Relaxed structures from a DFT study of interstitial Fe in SiGe (F-43m)

They can include metastable forms and reference structures, such as a clean host or a free molecule. Learned potentials proposed many of the starting structures, and made any amorphous part.

A periodic cell (FeGe128Si128, charge +1, net moment 3 μB), relaxed in HSE06:
257
Lattice="-11.1025 11.1025 11.1025 11.1025 -11.1025 11.1025 11.1025 11.1025 -11.1025" pbc="T T T"
Ge 11.086 11.088 -8.311
Ge 8.312 13.862 -8.311
Si 15.266 6.937 -6.936
Si 9.638 12.414 -6.863
Ge 13.877 5.549 -5.551
Ge 11.103 8.323 -5.553
Ge 8.262 11.037 -5.486
Si 9.716 4.163 -4.165
Si 6.94 6.936 -4.165
Si 12.492 6.937 -4.163
Si 4.162 15.268 -4.163
Si 9.723 9.693 -4.142
Si 6.917 12.499 -4.142
Ge 8.329 2.775 -2.778
Ge 13.878 2.775 -2.775
Ge 5.553 5.549 -2.778
Ge 11.102 5.551 -2.776
Ge 16.649 5.553 -2.78
Ge 8.323 8.315 -2.763
Ge 5.539 11.099 -2.763
Ge 2.775 13.878 -2.776
Si 4.166 1.392 -1.391
Si 9.715 1.389 -1.388
Si 1.406 4.182 -1.406
Si 6.944 4.164 -1.391
Si 12.49 4.163 -1.388
Si 18.03 4.154 -1.398
Si 4.172 6.947 -1.396
Si 9.716 6.932 -1.381
Si 6.94 9.716 -1.385
Si 4.156 12.492 -1.381
Si 1.387 15.266 -1.388
Ge 8.329 0 0
Ge 13.876 0 0.001
Ge 5.559 2.774 -0.004
Ge 11.102 2.776 0
Ge 16.648 2.775 0.001
Ge 8.327 5.547 0.004
Ge 2.785 5.561 -0.01
Ge 13.877 5.552 0
Ge 5.553 8.329 0.002
Ge 11.102 8.327 0.001
Ge 2.771 11.103 0.004
Ge 8.327 11.103 0.002
Ge 0 13.878 0
Ge 5.551 13.878 0.001
Ge 2.776 16.652 0
Ge -0.001 19.424 0.001
Si 9.715 -1.388 1.388
Si 1.424 1.387 1.351
Si 6.943 1.388 1.388
Si 12.489 1.388 1.387
Si 18.041 1.379 1.378
Si 4.181 4.182 1.369
Si 9.716 4.161 1.39
Si 15.262 4.163 1.388
Si 6.944 6.942 1.387
Si 12.49 6.939 1.388
Si 1.406 6.957 1.369
Si -1.388 9.719 1.388
Si 4.166 9.72 1.387
Si 9.716 9.716 1.388
Si 1.385 12.492 1.39
Si 6.94 12.492 1.388
Si -1.388 15.265 1.387
Si 4.163 15.266 1.388
Si 1.387 18.038 1.388
Ge 8.328 -2.777 2.775
Ge 13.877 -2.776 2.776
Ge 5.56 -0.003 2.775
Ge 11.102 0 2.775
Ge 16.649 0.002 2.775
Fe -0.015 2.759 2.792
Ge 2.833 2.781 2.77
Ge 8.33 2.774 2.777
Ge 13.875 2.776 2.775
Ge 0.005 5.609 2.771
Ge 5.559 5.555 2.777
Ge 11.102 5.552 2.775
Ge 16.648 5.551 2.776
Ge 2.779 8.335 2.777
Ge 8.329 8.329 2.776
Ge -0.002 11.106 2.777
Ge 5.553 11.105 2.776
Ge -2.776 13.878 2.775
Ge 2.776 13.878 2.775
Ge 0 16.651 2.775
Ge -2.774 19.425 2.775
Ge 2.775 19.424 2.776
Si 9.715 -4.164 4.163
Si 1.398 -1.388 4.172
Si 6.943 -1.391 4.166
Si 12.49 -1.387 4.161
Si 18.02 -1.409 4.154
Si 4.177 1.375 4.176
Si 9.716 1.386 4.165
Si 15.262 1.389 4.162
Si -4.164 4.173 4.172
Si 1.424 4.2 4.165
Si 6.943 4.163 4.163
Si 12.489 4.164 4.163
Si 4.166 6.942 4.159
Si 9.715 6.939 4.162
Si 15.263 6.939 4.167
Si -1.401 6.953 4.176
Si -4.167 9.719 4.166
Si 1.387 9.719 4.163
Si 6.938 9.714 4.161
Si -1.39 12.492 4.165
Si 4.163 12.491 4.162
Si 9.713 12.488 4.162
Si -4.163 15.266 4.161
Si 1.388 15.265 4.163
Si -1.387 18.038 4.162
Ge 8.326 -5.551 5.549
Ge 11.102 -2.774 5.548
Ge 16.649 2.776 5.549
Ge 11.103 8.326 5.549
Ge 8.325 11.101 5.549
Ge -5.55 13.878 5.548
Ge 5.55 13.879 5.549
Ge 5.553 -2.777 5.551
Ge 16.641 -2.788 5.555
Ge 2.784 -0.005 5.556
Ge 8.329 -0.002 5.553
Ge 13.876 0.001 5.551
Ge -0.017 2.759 5.565
Ge 5.56 2.776 5.554
Ge 11.102 2.776 5.551
Ge 13.876 5.55 5.551
Ge -2.781 5.56 5.556
Ge 2.796 5.571 5.587
Ge 8.329 5.552 5.551
Ge 0 8.336 5.554
Ge 5.552 8.328 5.553
Ge -2.778 11.105 5.553
Ge 2.776 11.105 5.551
Ge 0.001 13.878 5.551
Ge -2.775 16.652 5.55
Si 6.94 -4.165 6.939
Si 12.491 -4.16 6.934
Si 4.17 -1.393 6.944
Si 9.717 -1.389 6.94
Si 15.263 -1.387 6.938
Si 1.397 1.379 6.939
Si 6.943 1.386 6.942
Si 12.49 1.39 6.938
Si -1.397 4.173 6.939
Si 9.715 4.164 6.939
Si -4.169 6.946 6.944
Si 6.939 6.937 6.938
Si 12.488 6.937 6.938
Si -1.39 9.719 6.942
Si 4.161 9.715 6.938
Si 9.712 9.712 6.934
Si -4.165 12.492 6.94
Si 1.388 12.491 6.939
Si 6.936 12.488 6.934
Si -6.936 15.266 6.934
Si 4.161 15.264 6.938
Si 4.173 4.154 6.95
Si 1.378 6.949 6.95
Ge 11.101 -5.547 8.319
Ge 2.775 -2.776 8.328
Ge 8.325 -2.775 8.326
Ge 13.876 -2.774 8.325
Ge 0 0.002 8.331
Ge 5.553 0.001 8.329
Ge 11.102 0.003 8.325
Ge -2.774 2.776 8.331
Ge 2.775 2.775 8.332
Ge 8.328 2.776 8.328
Ge -5.552 5.551 8.328
Ge -0.001 5.55 8.332
Ge 5.556 5.553 8.332
Ge 11.102 5.551 8.328
Ge -2.775 8.329 8.329
Ge 2.777 8.332 8.332
Ge 8.327 8.325 8.325
Ge 13.88 8.322 8.322
Ge -5.551 11.101 8.326
Ge 0 11.104 8.328
Ge 5.549 11.103 8.325
Ge 11.103 11.1 8.318
Ge 8.324 13.879 8.318
Si 4.162 -4.164 9.716
Si 9.719 -4.161 9.712
Si 1.389 -1.389 9.716
Si 6.94 -1.387 9.716
Si 12.491 -1.383 9.711
Si -1.387 1.389 9.718
Si 4.163 1.384 9.717
Si 9.715 1.388 9.715
Si -4.165 4.165 9.716
Si 1.387 4.163 9.718
Si 6.94 4.161 9.717
Si -6.94 6.938 9.716
Si -1.391 6.939 9.717
Si 4.162 6.938 9.716
Si 9.711 6.937 9.715
Si -4.163 9.716 9.716
Si 1.385 9.716 9.717
Si 6.934 9.709 9.708
Si 12.481 9.703 9.705
Si 4.161 12.487 9.715
Si 9.702 12.478 9.7
Ge 11.107 -8.322 11.045
Ge 8.292 -5.531 11.083
Ge 5.546 -2.771 11.1
Ge 11.101 -2.767 11.099
Ge 2.774 0 11.105
Ge 8.326 0.002 11.102
Ge 0 2.776 11.106
Ge 5.55 2.775 11.102
Ge -2.776 5.55 11.105
Ge 8.326 5.549 11.104
Ge 2.776 5.552 11.104
Ge -5.547 8.322 11.1
Ge -0.001 8.326 11.103
Ge 5.55 8.326 11.103
Ge -8.307 11.067 11.082
Ge 8.321 11.097 11.094
Si 9.713 -6.903 12.454
Si 6.928 -4.154 12.499
Si 4.161 -1.387 12.492
Si 1.388 1.388 12.492
Si 6.938 1.388 12.49
Si -1.388 4.164 12.492
Si 4.163 4.163 12.49
Si -4.163 6.937 12.492
Si 1.387 6.939 12.49
Si 6.938 6.937 12.488
Si -6.929 9.703 12.499
Si 4.162 9.714 12.488
Si 9.706 9.714 12.48
Ge 2.775 -2.776 13.878
Ge 8.324 -2.767 13.878
Ge 0.001 0 13.878
Ge 5.55 0.002 13.877
Ge -2.776 2.776 13.878
Ge 2.776 2.776 13.878
Ge -5.552 5.551 13.878
Ge 0 5.552 13.878
Ge 5.551 5.551 13.878
Si 1.388 -1.388 15.265
Si 4.163 1.389 15.265
Si -4.164 4.164 15.266
Si 1.385 4.161 15.264
Si 4.156 6.932 15.264
Ge 5.549 -2.774 16.653
Ge 2.776 0 16.652
Ge -0.002 2.774 16.65
Ge 2.771 5.547 16.653
Si 4.161 -1.386 18.041
Si 1.387 1.388 18.037
Si -1.388 4.163 18.037
Ge 2.779 2.774 19.421

A periodic cell (FeGe128Si128, net moment 2 μB), relaxed in HSE06:
257
Lattice="-11.1025 11.1025 11.1025 11.1025 -11.1025 11.1025 11.1025 11.1025 -11.1025" pbc="T T T"
Si 9.716 9.707 -9.707
Ge 8.331 8.323 -8.322
Si 9.718 6.936 -6.935
Si 6.946 9.707 -6.937
Si 9.715 12.486 -6.938
Ge 13.879 5.551 -5.551
Ge 8.327 5.549 -5.549
Ge 5.554 8.326 -5.549
Ge 11.104 8.326 -5.549
Ge 8.327 11.1 -5.549
Ge 5.548 13.879 -5.549
Si 4.164 4.164 -4.163
Si 9.715 4.162 -4.162
Si 15.27 4.165 -4.164
Si 6.94 6.938 -4.161
Si 12.491 6.938 -4.162
Si 4.164 9.716 -4.164
Si 9.715 9.714 -4.161
Si 6.938 12.489 -4.164
Si 4.162 15.267 -4.161
Ge 2.776 2.776 -2.776
Ge 8.327 2.775 -2.774
Ge 13.872 2.781 -2.781
Ge 5.551 5.55 -2.775
Ge 11.102 5.551 -2.774
Ge 2.776 8.328 -2.776
Ge 8.327 8.326 -2.774
Ge 5.551 11.103 -2.775
Ge 2.774 13.879 -2.774
Ge 8.325 13.877 -2.776
Si 4.163 1.388 -1.388
Si 9.715 1.387 -1.387
Si 15.259 1.394 -1.394
Si 1.389 4.165 -1.389
Si 6.939 4.163 -1.387
Si 12.489 4.165 -1.383
Si 4.164 6.94 -1.388
Si 9.714 6.939 -1.386
Si 1.388 9.715 -1.388
Si 6.939 9.715 -1.387
Si 4.163 12.49 -1.387
Si 1.387 15.266 -1.386
Ge 2.775 0 0
Ge 8.326 0 0
Ge 13.848 0 0
Fe 16.653 0 0
Ge 19.459 0 0
Ge 0.001 2.776 -0.003
Ge 5.551 2.775 0
Ge 11.1 2.776 0.003
Ge 16.653 2.805 0
Ge 2.776 5.552 0
Ge 8.325 5.552 0.001
Ge 13.877 5.553 0.003
Ge 0 8.328 0
Ge 5.551 8.327 0
Ge 11.101 8.328 0.001
Ge 2.775 11.103 0
Ge 8.326 11.103 0
Ge 0 13.877 0.001
Ge 5.551 13.878 0
Ge 2.776 16.653 0.001
Ge 0.001 19.429 0.003
Si 4.163 -1.388 1.388
Si 9.715 -1.387 1.387
Si 15.259 -1.394 1.394
Si 1.386 1.387 1.387
Si 6.938 1.388 1.388
Si 12.488 1.395 1.395
Si 18.047 1.394 1.394
Si 4.162 4.163 1.387
Si 9.712 4.165 1.389
Si 15.258 4.165 1.395
Si 1.387 6.939 1.387
Si 6.938 6.94 1.389
Si 12.488 6.941 1.389
Si -1.389 9.714 1.387
Si 4.163 9.715 1.388
Si 9.713 9.715 1.389
Si 1.388 12.49 1.389
Si 6.939 12.49 1.388
Si -1.387 15.264 1.389
Si 4.164 15.265 1.389
Si 1.389 18.04 1.389
Ge 2.776 -2.776 2.776
Ge 8.327 -2.775 2.775
Ge 13.872 -2.781 2.781
Ge 0.001 -0.003 2.777
Ge 5.551 0 2.775
Ge 11.1 0.003 2.777
Ge 16.653 0 2.806
Ge -2.771 2.781 2.781
Ge 2.774 2.775 2.775
Ge 8.325 2.776 2.776
Ge 13.873 2.78 2.78
Ge -0.001 5.551 2.775
Ge 5.55 5.55 2.775
Ge 11.1 5.553 2.776
Ge 2.774 8.326 2.775
Ge 8.325 8.328 2.777
Ge -0.001 11.102 2.775
Ge 5.551 11.103 2.775
Ge -2.776 13.877 2.776
Ge 2.776 13.877 2.777
Ge 0.001 16.652 2.776
Si 4.164 -4.164 4.164
Si 9.715 -4.162 4.162
Si 15.27 -4.165 4.165
Si 1.389 -1.389 4.165
Si 6.939 -1.387 4.163
Si 12.489 -1.383 4.165
Si 4.162 1.387 4.163
Si 9.712 1.389 4.165
Si 15.258 1.395 4.165
Si 1.386 4.162 4.162
Si 6.937 4.164 4.164
Si 12.486 4.167 4.167
Si 18.036 4.165 4.165
Si -1.39 6.938 4.162
Si 4.162 6.938 4.162
Si 9.713 6.94 4.165
Si -4.165 9.714 4.163
Si 1.386 9.714 4.162
Si 6.937 9.716 4.165
Si -1.388 12.489 4.164
Si 4.164 12.489 4.165
Si -4.163 15.264 4.165
Si 1.389 15.265 4.165
Ge 8.327 -5.549 5.55
Ge 2.775 5.549 5.55
Ge -0.002 8.326 5.55
Ge 5.548 8.326 5.55
Ge 2.774 11.1 5.55
Ge 8.327 11.105 5.55
Ge 5.554 13.879 5.55
Ge 13.879 -5.551 5.551
Ge 5.551 -2.775 5.551
Ge 11.102 -2.775 5.551
Ge 2.776 -0.001 5.552
Ge 8.325 0.001 5.552
Ge 13.877 0.003 5.553
Ge -0.001 2.775 5.551
Ge 5.55 2.775 5.551
Ge 11.1 2.776 5.553
Ge -2.777 5.551 5.551
Ge 8.325 5.552 5.552
Ge 13.877 5.553 5.553
Ge -5.553 8.328 5.552
Ge 11.102 8.328 5.552
Ge -2.777 11.102 5.551
Ge -5.551 13.877 5.552
Ge 0 13.877 5.552
Si 9.718 -6.936 6.936
Si 6.94 -4.161 6.938
Si 12.491 -4.162 6.938
Si 4.164 -1.388 6.94
Si 9.714 -1.387 6.939
Si 1.387 1.387 6.939
Si 6.938 1.388 6.94
Si 12.488 1.389 6.941
Si -1.39 4.162 6.938
Si 4.162 4.161 6.938
Si 9.713 4.164 6.941
Si -4.165 6.939 6.939
Si 1.384 6.936 6.936
Si 6.934 6.938 6.938
Si 12.489 6.94 6.941
Si -6.94 9.716 6.94
Si -1.391 9.714 6.938
Si 4.156 9.707 6.938
Si 9.715 9.719 6.938
Si -4.164 12.49 6.94
Si 1.386 12.486 6.938
Si 6.946 12.498 6.938
Ge 8.331 -8.323 8.323
Ge 5.554 -5.549 8.326
Ge 11.104 -5.549 8.327
Ge 2.776 -2.776 8.328
Ge 8.327 -2.774 8.327
Ge 0 -0.001 8.328
Ge 5.551 0 8.328
Ge 11.101 0.001 8.328
Ge 2.774 2.774 8.327
Ge 8.325 2.777 8.328
Ge -0.002 5.549 8.327
Ge 5.548 5.549 8.326
Ge -5.553 5.552 8.328
Ge 11.102 5.552 8.328
Ge -8.328 8.328 8.328
Ge -2.777 8.326 8.327
Ge 2.771 8.323 8.323
Ge 8.332 8.322 8.322
Ge -5.552 11.103 8.328
Ge -0.002 11.1 8.326
Ge 5.551 11.103 8.297
Si 9.716 -9.707 9.708
Si 6.946 -6.937 9.708
Si 4.164 -4.164 9.716
Si 9.715 -4.161 9.714
Si 1.388 -1.388 9.716
Si 6.939 -1.388 9.715
Si -1.389 1.387 9.714
Si 4.163 1.388 9.715
Si 9.713 1.388 9.716
Si -4.165 4.163 9.714
Si 1.386 4.161 9.714
Si 6.937 4.164 9.716
Si -6.94 6.94 9.716
Si -1.391 6.938 9.714
Si 4.156 6.937 9.708
Si 9.715 6.938 9.72
Si -9.716 9.716 9.716
Si -4.164 9.715 9.715
Si 1.386 9.708 9.708
Si 6.945 9.709 9.709
Ge 8.327 -5.549 11.1
Ge 5.551 -2.775 11.103
Ge 2.775 0 11.103
Ge 8.326 0 11.103
Ge -0.001 2.775 11.102
Ge 5.551 2.775 11.103
Ge 2.774 5.549 11.1
Ge 8.327 5.549 11.106
Ge -2.777 5.55 11.102
Ge -5.552 8.327 11.103
Ge -0.002 8.326 11.1
Ge 5.551 8.297 11.103
Si 9.715 -6.938 12.486
Si 6.937 -4.164 12.49
Si 4.163 -1.388 12.491
Si 1.388 1.388 12.49
Si 6.939 1.388 12.491
Si -1.388 4.164 12.489
Si 4.164 4.164 12.49
Si -4.164 6.94 12.49
Si 1.386 6.938 12.486
Si 6.946 6.937 12.498
Ge 5.548 -5.549 13.879
Ge 2.774 -2.774 13.879
Ge 8.325 -2.777 13.877
Ge 0 0.001 13.878
Ge 5.551 0 13.878
Ge -2.776 2.776 13.877
Ge 2.776 2.777 13.877
Ge 5.554 5.549 13.879
Ge -5.551 5.552 13.878
Ge 0 5.552 13.877
Si 4.162 -4.161 15.268
Si 1.387 -1.387 15.266
Si -1.387 1.389 15.264
Si 4.164 1.388 15.266
Si -4.163 4.165 15.264
Si 1.389 4.164 15.265
Ge 2.776 0.001 16.653
Ge 0.001 2.776 16.652
Si 1.389 1.389 18.041
Ge 0.001 0.003 19.429

A periodic cell (FeGe128Si128, charge +1, net moment 3 μB), relaxed in DD-r2SCAN (7.7% exact exchange):
257
Lattice="-11.0769 11.0769 11.0769 11.0769 -11.0769 11.0769 11.0769 11.0769 -11.0769" pbc="T T T"
Ge 11.059 11.064 -8.29
Ge 8.294 13.829 -8.29
Si 15.23 6.921 -6.919
Si 9.618 12.388 -6.85
Ge 13.845 5.536 -5.538
Ge 11.077 8.304 -5.54
Ge 8.244 11.014 -5.475
Si 9.694 4.154 -4.155
Si 6.924 6.92 -4.155
Si 12.463 6.922 -4.153
Si 4.152 15.233 -4.153
Si 9.701 9.672 -4.133
Si 6.902 12.471 -4.133
Ge 8.31 2.769 -2.771
Ge 13.846 2.769 -2.768
Ge 5.54 5.536 -2.772
Ge 11.076 5.538 -2.769
Ge 16.611 5.54 -2.773
Ge 8.303 8.296 -2.757
Ge 5.526 11.073 -2.757
Ge 2.768 13.846 -2.769
Si 4.154 1.389 -1.385
Si 9.692 1.386 -1.384
Si 17.99 4.145 -1.393
Si 1.403 4.173 -1.403
Si 6.928 4.155 -1.388
Si 12.461 4.154 -1.385
Si 4.162 6.932 -1.394
Si 9.694 6.917 -1.378
Si 6.924 9.694 -1.382
Si 4.147 12.464 -1.378
Si 1.384 15.231 -1.385
Ge 8.309 0 0
Ge 13.843 0 0.001
Ge 5.546 2.768 -0.004
Ge 11.077 2.77 0
Ge 16.61 2.769 0.001
Ge 2.779 5.549 -0.011
Ge 8.308 5.534 0.004
Ge 13.845 5.539 0
Ge 5.54 8.31 0.002
Ge 11.076 8.308 0.001
Ge 2.764 11.078 0.004
Ge 8.308 11.078 0.002
Ge 0 13.846 0
Ge 5.538 13.846 0.001
Ge 2.769 16.615 0
Ge -0.001 19.38 0.001
Si 4.162 -1.394 1.394
Si 9.692 -1.385 1.384
Si 1.415 1.393 1.354
Si 6.927 1.385 1.385
Si 12.46 1.385 1.384
Si 18 1.376 1.374
Si 4.172 4.173 1.365
Si 9.693 4.152 1.387
Si 15.227 4.153 1.386
Si 1.403 6.942 1.365
Si 6.928 6.927 1.384
Si 12.461 6.923 1.385
Si -1.385 9.697 1.385
Si 4.157 9.697 1.384
Si 9.694 9.694 1.385
Si 1.382 12.463 1.387
Si 6.924 12.464 1.385
Si -1.385 15.229 1.384
Si 4.153 15.231 1.385
Si 1.383 17.997 1.386
Ge 8.309 -2.77 2.768
Ge 13.845 -2.769 2.769
Ge 5.546 -0.003 2.769
Ge 11.076 0 2.768
Ge 16.611 0.002 2.769
Fe -0.023 2.747 2.792
Ge 2.826 2.776 2.763
Ge 8.31 2.767 2.771
Ge 13.842 2.77 2.769
Ge 5.546 5.543 2.771
Ge 11.077 5.539 2.769
Ge 16.61 5.538 2.77
Ge 0.006 5.596 2.763
Ge 2.773 8.316 2.771
Ge 8.31 8.31 2.77
Ge -0.003 11.08 2.771
Ge 5.54 11.08 2.77
Ge -2.77 13.846 2.768
Ge 2.769 13.846 2.769
Ge 0 16.612 2.769
Ge -2.768 19.381 2.769
Ge 2.768 19.38 2.77
Si 17.979 -1.405 4.144
Si 1.415 4.185 4.146
Si 4.154 6.924 4.15
Si 9.693 -4.154 4.153
Si 1.394 -1.384 4.163
Si 6.927 -1.388 4.156
Si 12.461 -1.383 4.152
Si 4.168 1.372 4.166
Si 9.693 1.383 4.156
Si 15.227 1.386 4.152
Si -4.154 4.164 4.163
Si 6.927 4.153 4.153
Si 12.46 4.155 4.154
Si -1.397 6.937 4.166
Si 9.692 6.923 4.153
Si 15.228 6.923 4.157
Si -4.157 9.697 4.156
Si 1.384 9.697 4.153
Si 6.921 9.691 4.152
Si -1.387 12.463 4.156
Si 4.153 12.462 4.153
Si 9.69 12.46 4.152
Si -4.153 15.231 4.152
Si 1.385 15.229 4.154
Si -1.384 17.997 4.152
Ge 8.307 -5.538 5.537
Ge 5.54 -2.771 5.538
Ge 11.076 -2.767 5.536
Ge 16.603 -2.781 5.542
Ge 2.778 -0.005 5.544
Ge 8.309 -0.002 5.541
Ge 13.844 0.001 5.537
Ge 5.546 2.77 5.541
Ge 11.076 2.77 5.538
Ge 16.611 2.77 5.537
Ge -2.775 5.548 5.544
Ge 8.309 5.539 5.538
Ge 13.843 5.538 5.539
Ge 0 8.316 5.541
Ge 5.537 8.307 5.54
Ge 11.077 8.307 5.537
Ge -2.772 11.079 5.541
Ge 2.769 11.079 5.538
Ge 8.305 11.075 5.536
Ge -5.537 13.846 5.536
Ge 0 13.846 5.538
Ge 5.537 13.847 5.537
Ge -2.769 16.614 5.537
Ge -0.018 2.752 5.552
Ge 2.783 5.553 5.569
Si 6.924 -4.156 6.923
Si 12.462 -4.15 6.918
Si 4.161 -1.39 6.929
Si 9.694 -1.386 6.925
Si 15.227 -1.383 6.922
Si 1.394 1.376 6.923
Si 6.927 1.382 6.926
Si 12.461 1.387 6.922
Si 4.162 4.145 6.933
Si -1.394 4.164 6.922
Si 9.692 4.154 6.924
Si -4.16 6.931 6.929
Si 1.375 6.932 6.933
Si 6.923 6.921 6.921
Si 12.459 6.922 6.922
Si -1.387 9.697 6.926
Si 4.151 9.693 6.921
Si 9.689 9.689 6.918
Si -4.156 12.464 6.925
Si 1.384 12.462 6.924
Si 6.919 12.459 6.918
Si -6.92 15.231 6.918
Si 4.152 15.229 6.922
Ge 11.075 -5.534 8.3
Ge 2.769 -2.77 8.309
Ge 8.306 -2.77 8.308
Ge 13.843 -2.767 8.305
Ge 0 0.002 8.312
Ge 5.54 0.001 8.31
Ge 11.076 0.003 8.306
Ge -2.768 2.77 8.312
Ge 2.768 2.769 8.312
Ge 8.309 2.77 8.309
Ge -5.54 5.539 8.309
Ge -0.001 5.538 8.312
Ge 5.542 5.54 8.311
Ge 11.076 5.539 8.309
Ge -2.769 8.31 8.31
Ge 2.77 8.311 8.311
Ge 8.308 8.306 8.305
Ge 13.847 8.304 8.304
Ge -5.54 11.076 8.308
Ge 0 11.079 8.309
Ge 5.536 11.078 8.305
Ge 11.077 11.074 8.299
Ge 8.304 13.847 8.299
Si 4.153 -4.155 9.693
Si 9.696 -4.153 9.692
Si 1.386 -1.385 9.694
Si 6.924 -1.384 9.694
Si 12.461 -1.379 9.689
Si -1.384 1.386 9.696
Si 4.153 1.381 9.695
Si 9.693 1.385 9.693
Si -4.155 4.156 9.694
Si 1.383 4.153 9.695
Si 6.923 4.152 9.694
Si -6.925 6.923 9.693
Si -1.389 6.923 9.695
Si 4.152 6.922 9.693
Si 9.688 6.921 9.692
Si -4.154 9.694 9.694
Si 1.382 9.693 9.694
Si 6.917 9.687 9.685
Si 12.452 9.683 9.684
Si 9.679 12.449 9.678
Si 4.151 12.458 9.692
Ge 11.083 -8.301 11.019
Ge 8.277 -5.524 11.063
Ge 5.534 -2.765 11.075
Ge 11.075 -2.761 11.073
Ge 2.768 0 11.079
Ge 8.307 0.002 11.077
Ge 0 2.77 11.08
Ge 5.537 2.769 11.077
Ge -2.77 5.538 11.079
Ge 2.769 5.539 11.078
Ge 8.307 5.536 11.078
Ge -5.535 8.304 11.075
Ge -0.001 8.307 11.077
Ge 5.537 8.307 11.077
Ge -8.294 11.046 11.063
Ge 8.302 11.072 11.068
Si 9.699 -6.892 12.431
Si 6.913 -4.145 12.47
Si 4.152 -1.384 12.464
Si 1.385 1.385 12.463
Si 6.922 1.385 12.461
Si -1.385 4.155 12.463
Si 4.153 4.154 12.461
Si -4.154 6.922 12.464
Si 1.384 6.923 12.461
Si 6.922 6.922 12.459
Si 4.152 9.691 12.459
Si 9.683 9.693 12.451
Ge 2.769 -2.77 13.846
Ge 8.304 -2.761 13.846
Ge 0 0 13.846
Ge 5.537 0.002 13.845
Ge -2.77 2.77 13.846
Ge 2.769 2.77 13.846
Ge -5.54 5.539 13.846
Ge 0 5.539 13.846
Ge 5.538 5.538 13.846
Si 1.384 -1.385 15.23
Si 4.153 1.386 15.23
Si -4.155 4.154 15.23
Si 1.382 4.152 15.229
Si 4.147 6.917 15.229
Ge 5.536 -2.767 16.615
Ge 2.769 0 16.613
Ge -0.003 2.767 16.612
Ge 2.764 5.534 16.615
Si 4.151 -1.383 18
Si 1.384 1.385 17.996
Si -1.385 4.154 17.996
Ge 2.773 2.768 19.377
